Relaxed structures from a DFT study of the asymmetric 61.9° grain boundary (1 -5 5)/(-7 -1 1) (Σ17) in fcc Ir

They can include metastable forms and reference structures, such as a clean host or a free molecule. Learned potentials proposed many of the starting structures, and made any amorphous part.

A form of the boundary (Ir168), relaxed in r2SCAN:
168
Lattice="8.1564 0 -0.0011 1.3594 9.7081 0.0018 -1.3595 0.7373 30.5833" pbc="T T T"
Ir 0.68 4.854 0
Ir 3.394 4.86 0
Ir 6.117 4.854 0
Ir 3.399 8.661 0.544
Ir 6.118 8.661 0.544
Ir 8.836 8.661 0.544
Ir 2.04 2.752 1.089
Ir 4.758 2.752 1.089
Ir 7.477 2.752 1.089
Ir 2.04 6.566 1.617
Ir 4.759 6.566 1.617
Ir 7.478 6.566 1.617
Ir 0.679 0.664 2.15
Ir 3.398 0.664 2.15
Ir 6.116 0.664 2.15
Ir 0.679 4.469 2.682
Ir 3.398 4.469 2.682
Ir 6.117 4.469 2.682
Ir 3.397 8.287 3.228
Ir 6.116 8.287 3.228
Ir 8.834 8.287 3.228
Ir 2.036 2.388 3.772
Ir 4.755 2.388 3.772
Ir 7.474 2.388 3.772
Ir 2.037 6.172 4.292
Ir 4.756 6.172 4.292
Ir 7.475 6.172 4.292
Ir 0.68 0.315 4.843
Ir 3.399 0.315 4.843
Ir 6.117 0.315 4.843
Ir 0.679 4.087 5.404
Ir 3.398 4.087 5.404
Ir 6.117 4.087 5.404
Ir 3.397 7.875 5.877
Ir 6.116 7.875 5.877
Ir 8.835 7.875 5.877
Ir 2.038 2.02 6.519
Ir 4.757 2.02 6.519
Ir 7.475 2.02 6.519
Ir 2.037 5.845 6.974
Ir 4.756 5.845 6.974
Ir 7.475 5.845 6.974
Ir 2.036 9.561 7.421
Ir 4.755 9.561 7.421
Ir 7.474 9.561 7.421
Ir 0.678 3.812 8.072
Ir 3.396 3.812 8.072
Ir 6.115 3.812 8.072
Ir 0.676 7.368 8.732
Ir 3.395 7.367 8.732
Ir 6.114 7.367 8.732
Ir 2.035 0.254 9.554
Ir 4.754 0.254 9.554
Ir 7.473 0.254 9.554
Ir 2.039 2.78 10.017
Ir 4.758 2.78 10.016
Ir 7.476 2.78 10.016
Ir 2.034 5.509 10.221
Ir 4.753 5.509 10.223
Ir 7.472 5.509 10.22
Ir 2.036 8.168 10.98
Ir 4.755 8.169 10.98
Ir 7.474 8.168 10.98
Ir 0.677 1.149 11.652
Ir 3.395 1.149 11.652
Ir 6.114 1.149 11.652
Ir 0.678 3.836 12.038
Ir 3.397 3.836 12.038
Ir 6.116 3.836 12.038
Ir 0.676 6.437 12.497
Ir 3.394 6.438 12.497
Ir 6.113 6.438 12.497
Ir 0.678 9.098 13.162
Ir 3.397 9.098 13.162
Ir 6.116 9.098 13.162
Ir 2.037 2.125 13.751
Ir 4.756 2.125 13.751
Ir 7.475 2.125 13.751
Ir 2.036 4.754 14.198
Ir 4.755 4.754 14.198
Ir 7.473 4.754 14.198
Ir 2.036 7.369 14.696
Ir 4.755 7.369 14.696
Ir 7.474 7.369 14.696
Ir 0.678 0.372 15.29
Ir 3.396 0.372 15.291
Ir 6.115 0.372 15.291
Ir 0.678 3.083 15.887
Ir 3.397 3.083 15.887
Ir 6.116 3.083 15.887
Ir 0.679 5.698 16.385
Ir 3.398 5.698 16.385
Ir 6.116 5.698 16.385
Ir 0.677 8.327 16.832
Ir 3.396 8.327 16.832
Ir 6.115 8.327 16.832
Ir 2.036 1.354 17.421
Ir 4.755 1.354 17.421
Ir 7.474 1.354 17.421
Ir 2.039 4.014 18.086
Ir 4.758 4.014 18.086
Ir 7.477 4.014 18.086
Ir 2.036 6.616 18.545
Ir 4.755 6.616 18.545
Ir 7.474 6.616 18.545
Ir 2.038 9.303 18.931
Ir 4.757 9.303 18.931
Ir 7.476 9.303 18.931
Ir 0.678 2.283 19.603
Ir 3.397 2.283 19.603
Ir 6.116 2.283 19.603
Ir 0.68 4.943 20.363
Ir 3.399 4.942 20.36
Ir 6.118 4.943 20.362
Ir 0.676 7.672 20.567
Ir 3.395 7.671 20.567
Ir 6.113 7.672 20.566
Ir 0.68 10.197 21.029
Ir 3.398 10.197 21.029
Ir 6.117 10.197 21.029
Ir 2.039 3.084 21.851
Ir 4.757 3.084 21.851
Ir 7.476 3.084 21.851
Ir 2.037 6.639 22.511
Ir 4.756 6.639 22.511
Ir 7.475 6.639 22.511
Ir 0.678 0.89 23.162
Ir 3.397 0.89 23.162
Ir 6.116 0.89 23.162
Ir 0.678 4.607 23.609
Ir 3.396 4.607 23.609
Ir 6.115 4.607 23.609
Ir 0.677 8.432 24.064
Ir 3.396 8.431 24.064
Ir 6.114 8.431 24.064
Ir -0.683 2.576 24.706
Ir 2.036 2.576 24.706
Ir 4.755 2.576 24.706
Ir 2.036 6.365 25.179
Ir 4.754 6.365 25.179
Ir 7.473 6.365 25.179
Ir 2.035 10.137 25.74
Ir 4.754 10.137 25.74
Ir 7.472 10.137 25.74
Ir 0.677 4.28 26.291
Ir 3.396 4.28 26.291
Ir 6.115 4.28 26.291
Ir 0.679 8.063 26.811
Ir 3.397 8.063 26.811
Ir 6.116 8.063 26.811
Ir -0.682 2.164 27.355
Ir 2.037 2.164 27.355
Ir 4.755 2.164 27.355
Ir 2.035 5.983 27.901
Ir 4.754 5.983 27.901
Ir 7.473 5.983 27.901
Ir 2.036 9.788 28.433
Ir 4.755 9.788 28.433
Ir 7.473 9.788 28.433
Ir 0.674 3.886 28.966
Ir 3.393 3.886 28.966
Ir 6.112 3.886 28.966
Ir 0.675 7.7 29.494
Ir 3.394 7.7 29.494
Ir 6.113 7.7 29.494
Ir -0.684 1.791 30.039
Ir 2.035 1.791 30.039
Ir 4.753 1.791 30.039

A form of the boundary (Ir172), relaxed in r2SCAN:
172
Lattice="8.1564 0 -0.0016 1.3594 9.7081 -0.0081 -1.3506 4.8438 31.3816" pbc="T T T"
Ir 2.719 1.897 0.267
Ir 5.436 1.898 0.268
Ir 8.158 1.896 0.265
Ir 2.719 5.708 0.811
Ir 5.437 5.708 0.82
Ir 8.159 5.706 0.822
Ir 2.719 9.515 1.357
Ir 5.438 9.515 1.358
Ir 8.156 9.52 1.358
Ir 1.361 3.61 1.879
Ir 4.077 3.609 1.88
Ir 6.797 3.61 1.859
Ir 1.361 7.421 2.431
Ir 4.075 7.418 2.425
Ir 6.798 7.425 2.415
Ir 2.719 1.527 2.958
Ir 5.436 1.529 2.965
Ir 8.158 1.53 2.963
Ir 2.718 5.328 3.483
Ir 5.436 5.331 3.489
Ir 8.157 5.333 3.492
Ir 2.722 9.138 4.035
Ir 5.431 9.131 4.036
Ir 8.156 9.13 4.038
Ir 6.798 3.257 4.54
Ir 1.361 3.259 4.575
Ir 4.077 3.261 4.576
Ir 1.366 7.028 5.124
Ir 4.074 7.024 5.122
Ir 6.793 7.043 5.115
Ir 0.01 1.131 5.634
Ir 2.719 1.127 5.649
Ir 5.427 1.125 5.643
Ir 5.47 4.963 6.211
Ir 8.125 4.969 6.209
Ir 2.72 4.975 6.26
Ir 2.72 8.773 6.716
Ir 5.422 8.761 6.703
Ir 8.169 8.757 6.701
Ir 6.797 2.825 7.1
Ir 1.426 2.845 7.206
Ir 4.008 2.853 7.208
Ir 1.41 6.732 7.833
Ir 4.03 6.734 7.835
Ir 6.792 6.751 7.758
Ir 1.359 10.318 8.4
Ir 6.791 10.3 8.412
Ir 4.088 10.428 8.375
Ir 2.704 4.578 8.893
Ir -0.036 3.132 9.243
Ir 5.47 3.131 9.243
Ir 5.459 5.653 9.664
Ir 8.144 5.655 9.662
Ir 2.718 8.321 9.82
Ir 5.407 8.391 9.823
Ir 8.171 8.405 9.852
Ir 8.156 11.049 10.642
Ir 2.745 11.072 10.587
Ir 5.413 11.075 10.598
Ir 1.419 4.03 11.184
Ir 4.015 4.038 11.179
Ir 6.796 4.039 11.289
Ir 1.395 6.717 11.604
Ir 4.048 6.724 11.595
Ir 6.797 6.717 11.654
Ir 1.376 9.332 12.121
Ir 4.071 9.327 12.102
Ir 6.788 9.326 12.129
Ir 0.021 2.308 12.781
Ir 2.719 2.295 12.775
Ir 5.418 2.304 12.777
Ir 0.029 5.018 13.315
Ir 2.717 5.014 13.316
Ir 5.412 5.002 13.315
Ir 2.723 7.636 13.783
Ir 5.427 7.63 13.782
Ir 8.168 7.661 13.758
Ir 2.723 10.273 14.309
Ir 5.434 10.277 14.31
Ir 8.158 10.292 14.31
Ir 1.362 3.292 14.915
Ir 4.078 3.282 14.912
Ir 6.798 3.275 14.924
Ir 4.08 5.944 15.449
Ir 6.797 5.93 15.425
Ir 1.358 5.966 15.479
Ir 4.079 8.582 15.936
Ir 6.801 8.561 15.907
Ir 1.362 8.597 15.96
Ir 4.081 11.244 16.473
Ir 6.797 11.235 16.47
Ir 1.361 11.252 16.461
Ir 0.001 4.234 17.075
Ir 2.725 4.25 17.076
Ir 5.436 4.254 17.077
Ir -0.009 6.865 17.628
Ir 2.732 6.897 17.603
Ir 5.436 6.89 17.602
Ir 2.747 9.525 18.07
Ir 5.441 9.513 18.069
Ir 8.13 9.509 18.07
Ir 2.74 12.222 18.608
Ir 5.44 12.232 18.611
Ir 8.138 12.219 18.604
Ir 1.371 5.2 19.256
Ir 4.088 5.2 19.283
Ir 6.783 5.195 19.264
Ir 1.362 7.81 19.731
Ir 4.111 7.802 19.79
Ir 6.763 7.81 19.781
Ir 1.363 10.488 20.096
Ir 4.144 10.488 20.206
Ir 6.739 10.497 20.201
Ir 0.003 3.477 20.743
Ir 2.746 3.452 20.788
Ir 5.414 3.455 20.798
Ir -0.012 6.122 21.534
Ir 2.752 6.135 21.562
Ir 5.441 6.205 21.565
Ir 0.015 8.871 21.723
Ir 2.7 8.874 21.721
Ir 2.689 11.396 22.142
Ir 8.194 11.395 22.142
Ir 5.455 9.948 22.492
Ir 4.071 4.099 23.01
Ir 1.368 4.226 22.973
Ir 6.8 4.209 22.985
Ir 4.129 7.793 23.55
Ir 1.366 7.776 23.627
Ir 6.748 7.794 23.552
Ir 4.151 11.674 24.177
Ir 6.733 11.681 24.179
Ir 1.362 11.702 24.285
Ir -0.01 5.769 24.685
Ir 2.736 5.765 24.682
Ir 5.439 5.754 24.67
Ir 5.439 9.551 25.125
Ir 0.034 9.557 25.176
Ir 2.689 9.564 25.175
Ir 2.732 13.401 25.743
Ir 5.44 13.4 25.736
Ir 8.149 13.396 25.751
Ir 1.366 7.483 26.27
Ir 4.085 7.502 26.264
Ir 6.793 7.498 26.261
Ir 1.361 11.269 26.845
Ir 4.082 11.266 26.81
Ir 6.798 11.268 26.81
Ir 0.003 5.396 27.347
Ir 2.727 5.396 27.349
Ir 5.437 5.388 27.35
Ir 0.002 9.193 27.893
Ir 2.723 9.195 27.896
Ir 5.441 9.199 27.902
Ir 0.001 12.997 28.423
Ir 2.723 12.998 28.42
Ir 5.44 12.999 28.427
Ir 1.361 7.102 28.97
Ir 4.083 7.109 28.96
Ir 6.798 7.106 28.955
Ir 1.362 10.917 29.526
Ir 4.082 10.917 29.505
Ir 6.798 10.916 29.506
Ir 0.003 5.007 30.027
Ir 2.72 5.012 30.028
Ir 5.44 5.012 30.029
Ir 0 8.821 30.564
Ir 2.722 8.819 30.565
Ir 5.44 8.819 30.574
Ir 0 12.63 31.12
Ir 2.723 12.629 31.117
Ir 5.44 12.629 31.118

A form of the boundary (Ir172), relaxed in r2SCAN:
172
Lattice="8.1564 0 -0.0009 1.3594 9.7081 -0.004 -1.3536 4.8278 31.3836" pbc="T T T"
Ir 2.719 1.897 0.267
Ir 5.436 1.898 0.268
Ir 8.158 1.896 0.265
Ir 2.719 5.708 0.811
Ir 5.437 5.708 0.82
Ir 8.159 5.706 0.822
Ir 2.719 9.515 1.356
Ir 5.438 9.515 1.358
Ir 8.156 9.52 1.358
Ir 1.361 3.611 1.879
Ir 4.077 3.609 1.88
Ir 6.797 3.61 1.859
Ir 1.361 7.421 2.431
Ir 4.075 7.418 2.426
Ir 6.798 7.425 2.415
Ir 2.719 1.528 2.958
Ir 5.436 1.529 2.965
Ir 8.158 1.53 2.963
Ir 2.718 5.328 3.483
Ir 5.436 5.332 3.489
Ir 8.157 5.334 3.492
Ir 2.722 9.139 4.035
Ir 5.431 9.131 4.037
Ir 8.156 9.131 4.038
Ir 6.798 3.258 4.54
Ir 1.361 3.259 4.575
Ir 4.077 3.261 4.576
Ir 1.366 7.029 5.124
Ir 4.074 7.024 5.122
Ir 6.793 7.044 5.115
Ir 0.01 1.131 5.635
Ir 2.719 1.127 5.649
Ir 5.427 1.125 5.643
Ir 5.47 4.963 6.211
Ir 8.125 4.969 6.209
Ir 2.72 4.975 6.261
Ir 2.72 8.773 6.716
Ir 5.423 8.762 6.703
Ir 8.169 8.757 6.7
Ir 6.797 2.825 7.1
Ir 1.426 2.846 7.206
Ir 4.007 2.854 7.209
Ir 1.41 6.732 7.833
Ir 4.03 6.733 7.835
Ir 6.792 6.751 7.758
Ir 1.359 10.317 8.4
Ir 6.791 10.3 8.412
Ir 4.088 10.428 8.375
Ir 2.7 4.579 8.894
Ir -0.035 3.13 9.244
Ir 5.47 3.129 9.244
Ir 5.459 5.651 9.664
Ir 8.144 5.653 9.662
Ir 2.718 8.322 9.821
Ir 5.408 8.39 9.822
Ir 8.171 8.404 9.85
Ir 8.156 11.048 10.642
Ir 2.745 11.071 10.587
Ir 5.413 11.074 10.597
Ir 1.419 4.028 11.186
Ir 4.015 4.037 11.179
Ir 6.796 4.037 11.289
Ir 1.396 6.715 11.604
Ir 4.048 6.723 11.595
Ir 6.797 6.716 11.654
Ir 1.376 9.33 12.121
Ir 4.071 9.325 12.101
Ir 6.787 9.325 12.129
Ir 0.021 2.306 12.782
Ir 2.719 2.293 12.775
Ir 5.418 2.303 12.777
Ir 0.029 5.017 13.315
Ir 2.717 5.013 13.316
Ir 5.412 5 13.315
Ir 2.723 7.635 13.783
Ir 5.427 7.628 13.782
Ir 8.168 7.66 13.758
Ir 2.723 10.271 14.309
Ir 5.434 10.275 14.31
Ir 8.158 10.291 14.31
Ir 1.362 3.291 14.915
Ir 4.078 3.281 14.913
Ir 6.797 3.273 14.924
Ir 4.08 5.943 15.449
Ir 6.797 5.928 15.425
Ir 1.358 5.964 15.479
Ir 4.079 8.581 15.936
Ir 6.801 8.559 15.907
Ir 1.362 8.595 15.96
Ir 4.081 11.242 16.473
Ir 6.797 11.233 16.47
Ir 1.361 11.25 16.461
Ir 0.001 4.233 17.075
Ir 2.725 4.248 17.076
Ir 5.436 4.252 17.077
Ir -0.01 6.864 17.628
Ir 2.732 6.895 17.604
Ir 5.435 6.889 17.602
Ir 2.747 9.523 18.07
Ir 5.441 9.511 18.069
Ir 8.13 9.507 18.07
Ir 2.741 12.221 18.608
Ir 5.44 12.23 18.61
Ir 8.138 12.218 18.603
Ir 1.371 5.199 19.257
Ir 4.087 5.198 19.284
Ir 6.783 5.193 19.264
Ir 1.362 7.808 19.732
Ir 4.111 7.801 19.79
Ir 6.763 7.808 19.782
Ir 1.363 10.486 20.096
Ir 4.144 10.487 20.207
Ir 6.74 10.496 20.2
Ir 0.002 3.475 20.743
Ir 2.746 3.45 20.788
Ir 5.414 3.453 20.799
Ir -0.012 6.12 21.535
Ir 2.751 6.134 21.563
Ir 5.441 6.202 21.565
Ir 0.015 8.87 21.723
Ir 2.7 8.872 21.721
Ir 2.688 11.394 22.141
Ir 8.194 11.393 22.142
Ir 5.459 9.945 22.492
Ir 4.071 4.096 23.011
Ir 1.368 4.224 22.974
Ir 6.8 4.206 22.985
Ir 4.129 7.79 23.55
Ir 1.366 7.773 23.627
Ir 6.749 7.791 23.553
Ir 4.151 11.67 24.177
Ir 6.733 11.678 24.179
Ir 1.362 11.698 24.285
Ir -0.01 5.766 24.685
Ir 2.736 5.762 24.682
Ir 5.439 5.751 24.67
Ir 5.439 9.548 25.125
Ir 0.034 9.554 25.176
Ir 2.689 9.56 25.174
Ir 2.731 13.398 25.743
Ir 5.44 13.396 25.736
Ir 8.149 13.392 25.751
Ir 1.366 7.48 26.27
Ir 4.084 7.499 26.264
Ir 6.792 7.495 26.261
Ir 1.361 11.266 26.845
Ir 4.082 11.262 26.81
Ir 6.798 11.264 26.81
Ir 0.002 5.393 27.347
Ir 2.727 5.392 27.349
Ir 5.436 5.385 27.35
Ir 0.001 9.19 27.893
Ir 2.723 9.192 27.896
Ir 5.44 9.195 27.902
Ir 0.001 12.993 28.423
Ir 2.723 12.994 28.42
Ir 5.44 12.996 28.427
Ir 1.361 7.099 28.97
Ir 4.083 7.105 28.96
Ir 6.798 7.102 28.955
Ir 1.362 10.913 29.526
Ir 4.081 10.914 29.505
Ir 6.797 10.913 29.506
Ir 0.003 5.004 30.027
Ir 2.72 5.009 30.028
Ir 5.44 5.009 30.029
Ir 0 8.817 30.564
Ir 2.721 8.815 30.565
Ir 5.44 8.816 30.574
Ir 0 12.627 31.121
Ir 2.723 12.626 31.118
Ir 5.44 12.626 31.119

A form of the boundary (Ir172), relaxed in r2SCAN:
172
Lattice="8.1564 0 -0.0003 1.3594 9.7081 -0.0072 -1.3573 4.7378 31.4511" pbc="T T T"
Ir 2.04 6.75 0.267
Ir 4.756 6.751 0.267
Ir 7.478 6.753 0.271
Ir 0.68 0.85 0.822
Ir 3.398 0.852 0.825
Ir 6.118 0.854 0.821
Ir 0.681 4.661 1.355
Ir 3.398 4.659 1.353
Ir 6.118 4.665 1.359
Ir 3.398 8.461 1.879
Ir 6.117 8.465 1.864
Ir 8.838 8.465 1.877
Ir 2.038 2.563 2.417
Ir 4.758 2.569 2.421
Ir 7.475 2.568 2.421
Ir 2.039 6.385 2.958
Ir 4.755 6.384 2.958
Ir 7.48 6.386 2.957
Ir 2.039 10.185 3.499
Ir 4.754 10.185 3.494
Ir 7.48 10.187 3.496
Ir 0.682 4.277 4.022
Ir 3.394 4.278 4.022
Ir 6.116 4.289 4.039
Ir 3.397 8.114 4.587
Ir 6.117 8.121 4.551
Ir 8.837 8.113 4.586
Ir 2.036 2.166 5.123
Ir 4.756 2.182 5.12
Ir 7.481 2.17 5.125
Ir 2.04 5.979 5.637
Ir 4.749 5.985 5.623
Ir 7.486 5.984 5.621
Ir 4.767 9.807 6.234
Ir 7.469 9.809 6.235
Ir 2.038 9.81 6.291
Ir 0.685 3.925 6.68
Ir 3.392 3.927 6.679
Ir 6.118 3.925 6.676
Ir 6.118 7.668 7.105
Ir 0.746 7.673 7.218
Ir 3.326 7.677 7.218
Ir 2.05 1.909 7.781
Ir 4.756 1.904 7.787
Ir 7.466 1.908 7.781
Ir 4.754 5.408 8.429
Ir 7.477 5.413 8.426
Ir 2.042 5.557 8.382
Ir 4.769 7.938 9.238
Ir 7.462 7.938 9.242
Ir 2.039 10.441 9.639
Ir 4.75 10.465 9.659
Ir 7.485 10.468 9.665
Ir 0.686 3.496 9.869
Ir 3.383 3.509 9.869
Ir 6.116 3.515 9.865
Ir 0.705 6.18 10.61
Ir 3.371 6.201 10.615
Ir 6.116 6.163 10.655
Ir 0.718 8.812 11.231
Ir 3.361 8.813 11.232
Ir 6.115 8.834 11.296
Ir 2.03 1.824 11.649
Ir 4.755 1.815 11.669
Ir 7.488 1.816 11.654
Ir 2.038 4.435 12.141
Ir 4.746 4.433 12.15
Ir 7.486 4.438 12.159
Ir 2.038 7.101 12.802
Ir 4.752 7.094 12.816
Ir 7.484 7.097 12.814
Ir 4.735 9.804 13.35
Ir 7.498 9.813 13.342
Ir 2.041 9.807 13.359
Ir 0.681 2.731 13.817
Ir 3.39 2.731 13.812
Ir 6.123 2.761 13.78
Ir 3.397 5.37 14.347
Ir 0.682 5.367 14.35
Ir 6.115 5.373 14.354
Ir 0.681 8.08 14.949
Ir 6.12 8.085 14.948
Ir 3.398 8.083 14.951
Ir 6.119 10.744 15.448
Ir 0.678 10.752 15.483
Ir 3.399 10.755 15.488
Ir 2.038 3.679 16.006
Ir 4.759 3.668 15.967
Ir 7.48 3.671 15.972
Ir 2.038 6.337 16.507
Ir 4.76 6.339 16.503
Ir 7.477 6.342 16.505
Ir 2.042 9.05 17.101
Ir 4.76 9.052 17.107
Ir 7.475 9.056 17.104
Ir 4.768 11.692 17.642
Ir 7.476 11.691 17.637
Ir 2.034 11.662 17.674
Ir 0.66 4.609 18.112
Ir 3.422 4.619 18.105
Ir 6.117 4.616 18.095
Ir 0.673 7.326 18.641
Ir 3.405 7.329 18.638
Ir 6.119 7.322 18.653
Ir 0.671 9.985 19.296
Ir 3.412 9.989 19.304
Ir 6.119 9.987 19.314
Ir 0.669 12.607 19.8
Ir 3.402 12.608 19.785
Ir 6.127 12.599 19.806
Ir 2.043 5.589 20.158
Ir 4.797 5.609 20.222
Ir 7.439 5.61 20.224
Ir 4.786 8.222 20.84
Ir 7.453 8.243 20.845
Ir 2.042 8.26 20.799
Ir 2.041 10.908 21.589
Ir 4.775 10.914 21.585
Ir 7.472 10.927 21.585
Ir 0.672 3.955 21.79
Ir 3.407 3.957 21.796
Ir 6.119 3.981 21.816
Ir 0.695 6.485 22.212
Ir 3.388 6.484 22.217
Ir 0.68 9.009 23.028
Ir 3.404 9.015 23.025
Ir 6.116 8.866 23.073
Ir 0.691 12.515 23.674
Ir 3.401 12.518 23.668
Ir 6.107 12.514 23.674
Ir 4.831 6.746 24.237
Ir 7.411 6.75 24.236
Ir 2.039 6.755 24.35
Ir 2.039 10.497 24.778
Ir 4.765 10.495 24.775
Ir 7.472 10.498 24.774
Ir 0.689 4.613 25.22
Ir 3.39 4.615 25.221
Ir 6.119 4.613 25.163
Ir 0.671 8.438 25.834
Ir 3.409 8.438 25.831
Ir 6.117 8.444 25.817
Ir 3.401 12.24 26.334
Ir 0.676 12.252 26.33
Ir 6.122 12.256 26.332
Ir -0.68 6.309 26.869
Ir 2.04 6.301 26.903
Ir 4.76 6.309 26.868
Ir 2.041 10.133 27.415
Ir 4.763 10.145 27.433
Ir 7.475 10.146 27.432
Ir 0.678 4.236 27.959
Ir 3.403 4.238 27.96
Ir 6.118 4.238 27.956
Ir 0.677 8.037 28.497
Ir 3.402 8.038 28.497
Ir 6.119 8.038 28.497
Ir 0.682 11.854 29.033
Ir 3.399 11.853 29.033
Ir 6.119 11.859 29.037
Ir -0.68 5.958 29.577
Ir 2.041 5.957 29.591
Ir 4.759 5.961 29.575
Ir 2.039 9.758 30.096
Ir 4.76 9.763 30.102
Ir 7.477 9.762 30.1
Ir 2.039 13.569 30.633
Ir 4.76 13.571 30.63
Ir 7.477 13.572 30.633
Ir 0.679 7.67 31.184
Ir 3.401 7.672 31.187
Ir 6.118 7.673 31.188
